Relaxed surfaces of FeNbO4 (C2/m)

Miller indices refer to the conventional cell with roughly a = 12.5 Å, b = 3.8 Å, c = 6.7 Å, beta = 107.5°. A slab's termination, or an adsorbate's site, needn't be the most stable one. Unless it was free, the lattice is the bulk crystal's, which may come from another functional.

A (001) slab (8 Fe, 8 Nb and 32 O atoms), relaxed in r2SCAN+U:
48
Lattice="6.5596 0 0 2.2386 7.3419 0 0 0 25.8312" pbc="T T F"
O 1.206 3.642 7.37
O 2.325 7.313 7.37
O 4.862 2.526 7.493
O 5.981 6.197 7.493
O 2.744 1.166 7.636
O 3.863 4.837 7.636
Fe 4.823 0.532 7.764
Fe 5.942 4.203 7.764
Nb 2.88 3.131 7.986
Nb 3.999 6.802 7.986
O 4.916 0.504 9.674
O 6.036 4.175 9.674
O 2.757 3.167 9.776
O 3.876 6.838 9.776
Nb 4.794 0.542 11.469
Nb 5.913 4.213 11.469
O 4.923 2.509 11.643
O 6.043 6.18 11.643
Fe 2.904 3.124 11.7
Fe 4.023 6.795 11.7
O 2.794 1.152 11.976
O 3.913 4.822 11.976
O 6.504 0.022 12.057
O 7.623 3.693 12.057
O 4.69 0.582 13.774
O 5.809 4.253 13.774
O 2.959 3.123 13.855
O 4.079 6.794 13.855
Fe 2.85 1.151 14.131
Fe 3.969 4.822 14.131
O 0.83 1.766 14.188
O 1.949 5.436 14.188
Nb 6.399 0.062 14.363
Nb 7.519 3.733 14.363
O 2.997 1.107 16.055
O 4.116 4.778 16.055
O 6.277 0.1 16.157
O 7.397 3.771 16.157
Nb 2.874 1.144 17.845
Nb 3.993 4.815 17.845
Fe 6.371 0.072 18.067
Fe 7.49 3.743 18.067
O 3.009 3.109 18.195
O 4.128 6.78 18.195
O 0.892 1.749 18.338
O 2.011 5.42 18.338
O 4.548 0.632 18.461
O 5.667 4.303 18.461

A (40-1) slab (16 Fe, 16 Nb and 64 O atoms), relaxed in r2SCAN+U:
96
Lattice="7.6756 0 0 1.945 12.9604 0 0 0 26.214" pbc="T T F"
O 3.836 2.418 7.402
O 7.674 2.419 7.402
O 1.924 4.491 7.378
O 5.762 4.491 7.378
Nb 3.877 4.544 7.888
Nb 7.714 4.544 7.888
O 3.841 6.394 8.127
O 7.679 6.393 8.127
O 1.923 8.778 8.124
O 5.761 8.778 8.124
O 1.946 12.564 8.319
O 5.784 12.564 8.319
Fe 3.861 8.23 8.554
Fe 7.699 8.23 8.554
Fe 1.954 10.66 8.63
Fe 5.792 10.66 8.63
Nb 3.841 1.359 8.86
Nb 7.679 1.359 8.86
O 3.863 10.405 8.945
O 7.701 10.405 8.945
O 1.923 1.443 9.416
O 5.761 1.443 9.416
O 3.872 3.863 9.574
O 7.709 3.863 9.574
O 3.856 8.238 10.504
O 7.693 8.238 10.504
O 1.944 10.423 10.63
O 5.782 10.424 10.63
O 3.841 1.587 11.063
O 7.679 1.587 11.063
Nb 3.864 10.5 11.099
Nb 7.701 10.5 11.099
Fe 1.922 1.235 11.482
Fe 5.76 1.235 11.481
Fe 3.86 3.678 11.497
Fe 7.697 3.678 11.497
O 3.862 12.255 11.478
O 7.701 12.255 11.478
O 3.856 5.601 11.75
O 7.694 5.601 11.75
O 1.94 3.326 11.898
O 5.778 3.326 11.898
Nb 3.855 7.345 12.169
Nb 7.692 7.345 12.169
O 1.936 7.454 12.635
O 5.774 7.453 12.635
O 3.863 9.587 12.725
O 7.7 9.587 12.725
O 1.932 1.206 13.489
O 5.769 1.206 13.489
O 3.858 3.34 13.579
O 7.696 3.34 13.579
Nb 1.94 3.449 14.045
Nb 5.778 3.448 14.045
O 3.854 7.467 14.316
O 7.692 7.467 14.316
O 1.938 5.192 14.464
O 5.776 5.192 14.464
Fe 1.935 7.115 14.717
Fe 5.772 7.115 14.717
Fe 3.872 9.558 14.733
Fe 7.71 9.558 14.732
O 3.876 11.498 14.736
O 7.715 11.498 14.736
Nb 1.931 0.293 15.115
Nb 5.769 0.293 15.115
O 1.953 9.206 15.151
O 5.791 9.206 15.151
O 3.85 0.37 15.584
O 7.688 0.37 15.584
O 1.939 2.555 15.71
O 5.776 2.555 15.71
O 1.923 6.93 16.64
O 5.761 6.93 16.64
O 3.871 9.351 16.798
O 7.709 9.351 16.798
O 1.931 0.388 17.269
O 5.769 0.388 17.269
Nb 1.953 9.434 17.354
Nb 5.791 9.434 17.354
Fe 3.84 0.133 17.584
Fe 7.678 0.133 17.584
Fe 1.933 2.564 17.66
Fe 5.771 2.563 17.66
O 1.955 11.19 17.895
O 5.793 11.19 17.895
O 3.871 2.015 18.09
O 7.709 2.015 18.09
O 1.953 4.4 18.087
O 5.791 4.399 18.087
Nb 1.918 6.249 18.326
Nb 5.755 6.249 18.326
O 3.87 6.302 18.836
O 7.708 6.302 18.836
O 1.958 8.375 18.812
O 5.796 8.375 18.812

A (110) slab (8 Fe, 8 Nb and 32 O atoms), relaxed in r2SCAN+U:
48
Lattice="6.5596 0 0 -1.9257 6.4113 0 0 0 28.4161" pbc="T T F"
O -0.015 4.276 7.403
O 1.868 2.068 7.885
O 1.965 6.163 7.951
Fe 1.781 4.17 8.069
O 3.704 3.722 8.236
Nb 3.626 1.469 8.503
O 5.457 2.03 8.854
Nb -1.117 4.27 8.88
O -1.313 6.069 9.17
Fe 0.665 1.531 9.414
O 0.854 3.757 9.701
O 2.923 1.295 10.18
O 5.21 3.903 10.955
O 0.643 1.618 11.418
Fe 0.658 3.778 11.647
O 0.794 5.669 12.008
O 2.509 3.353 12.14
Nb 2.57 1.044 12.161
Nb 4.238 3.928 12.615
O 4.294 1.609 12.651
O 4.078 5.716 12.831
Fe 6.138 1.204 13.127
O -0.376 3.344 13.288
O 1.547 1.095 13.789
O 4.05 3.588 14.628
O 5.973 1.339 15.129
Fe -0.541 3.478 15.289
O -0.407 5.379 15.585
Nb 1.359 0.755 15.801
O 1.303 3.074 15.766
O 3.088 1.33 16.276
Nb 3.027 3.639 16.255
O 2.877 5.425 16.408
Fe 4.939 0.904 16.769
O 4.954 3.064 16.999
O 0.387 0.78 17.461
O 2.674 3.387 18.237
O 4.743 0.926 18.715
Fe 4.932 3.152 19.002
O 4.984 5.025 19.246
Nb 0.154 0.413 19.536
O 0.14 2.653 19.562
Nb 1.971 3.214 19.914
O 1.893 0.96 20.18
Fe 3.816 0.513 20.348
O 3.729 2.615 20.531
O 1.707 4.931 20.465
O 5.612 0.407 21.013

A (010) slab (24 Fe, 24 Nb and 96 O atoms), relaxed in r2SCAN+U:
144
Lattice="6.6943 0 0 -0.8717 23.9301 0 0 0 24.3859" pbc="T T F"
O 2.296 0.651 7.112
O 6.152 1.659 7.148
O 0.601 11.315 7.125
O 5.207 12.616 7.112
O 2.369 13.624 7.148
O 3.513 23.28 7.125
O 3.434 10.307 7.155
O -0.349 22.272 7.155
O 0.694 4.154 7.366
O 2.201 7.808 7.373
O 3.606 16.119 7.366
O 5.113 19.773 7.373
Fe 1.297 2.329 7.471
O 3.353 2.884 7.471
O 6.232 9.081 7.461
Fe 1.595 9.632 7.48
Fe 4.208 14.294 7.471
O -0.43 14.849 7.471
O 2.449 21.046 7.461
Fe 4.506 21.597 7.48
Nb 4.421 1.252 7.571
Nb 5.168 10.714 7.569
Nb 0.638 13.217 7.571
Nb 1.385 22.679 7.569
Nb 0.361 4.697 9.094
Nb 2.544 7.265 9.099
Nb 3.272 16.662 9.094
Nb 5.455 19.23 9.099
O 5.285 4.255 9.244
O 2.55 5.333 9.189
O 0.355 6.628 9.189
O 4.314 7.709 9.24
O 1.502 16.22 9.244
O 5.461 17.299 9.189
O 3.266 18.593 9.189
O 0.531 19.674 9.24
O 1.428 2.775 9.333
Fe 3.486 3.679 9.294
Fe 6.113 8.282 9.288
O 1.472 9.187 9.344
O 4.339 14.741 9.333
Fe -0.297 15.644 9.294
Fe 2.33 20.247 9.288
O 4.383 21.152 9.344
O 4.35 1.285 9.394
O 5.246 10.688 9.391
O 0.567 13.25 9.394
O 1.463 22.653 9.391
O 0.647 4.329 11.118
O 2.266 7.636 11.123
O 3.559 16.294 11.118
O 5.177 19.601 11.123
O 3.394 3.016 11.18
O 6.214 8.948 11.17
O -0.389 14.981 11.18
O 2.431 20.913 11.17
Fe 1.325 2.367 11.253
Fe 1.588 9.598 11.263
Fe 4.236 14.332 11.253
Fe 4.5 21.563 11.263
O 2.256 0.665 11.423
Nb 4.499 1.212 11.43
O 6.253 1.618 11.37
O 3.354 10.347 11.374
Nb 5.108 10.755 11.427
O 0.656 11.301 11.422
O 5.167 12.63 11.423
Nb 0.716 13.177 11.43
O 2.47 13.583 11.37
O -0.429 22.312 11.374
Nb 1.325 22.72 11.427
O 3.567 23.266 11.422
O 5.249 4.365 13.016
Nb 0.308 4.771 12.956
O 2.551 5.318 12.962
O 0.368 6.646 12.964
Nb 2.611 7.193 12.959
O 4.364 7.6 13.012
O 1.466 16.33 13.016
Nb 3.219 16.736 12.956
O 5.463 17.283 12.962
O 3.28 18.611 12.964
Nb 5.522 19.158 12.959
O 0.581 19.566 13.012
Fe 3.482 3.615 13.133
Fe 6.13 8.349 13.122
Fe -0.301 15.58 13.133
Fe 2.347 20.314 13.122
O 1.414 2.966 13.206
O 1.505 8.999 13.216
O 4.325 14.932 13.206
O 4.416 20.965 13.216
O 4.16 1.654 13.267
O 5.453 10.312 13.263
O 0.377 13.619 13.267
O 1.67 22.277 13.263
O 0.457 4.698 14.992
O 2.472 7.26 14.995
O 6.246 8.761 15.042
O 3.369 16.663 14.992
O 5.384 19.225 14.995
O 2.463 20.726 15.042
O 6.217 1.728 15.142
Fe 1.321 2.304 15.092
O 3.379 3.207 15.053
Fe 1.605 9.665 15.098
O 3.404 10.239 15.145
O 2.434 13.693 15.142
Fe 4.232 14.269 15.092
O -0.404 15.172 15.053
Fe 4.517 21.631 15.098
O -0.379 22.204 15.145
O 2.257 0.649 15.197
O 0.67 11.319 15.196
O 5.169 12.614 15.197
O 3.581 23.285 15.196
Nb 4.447 1.286 15.292
Nb 5.175 10.682 15.287
Nb 0.664 13.251 15.292
Nb 1.392 22.648 15.287
Nb 0.387 4.73 16.815
Nb 2.551 7.234 16.817
Nb 3.298 16.695 16.815
Nb 5.462 19.199 16.817
O 1.454 3.099 16.915
Fe 3.51 3.653 16.915
Fe 6.124 8.315 16.906
O 1.486 8.867 16.925
O 4.366 15.064 16.915
Fe -0.273 15.618 16.915
Fe 2.341 20.28 16.906
O 4.397 20.832 16.925
O 4.113 1.828 17.02
O 5.517 10.139 17.013
O 0.33 13.793 17.02
O 1.734 22.104 17.013
O 5.349 4.323 17.238
O 4.284 7.64 17.231
O 1.566 16.288 17.238
O 0.501 19.605 17.231
O 2.512 5.332 17.274
O 0.423 6.633 17.261
O 5.423 17.297 17.274
O 3.334 18.598 17.261
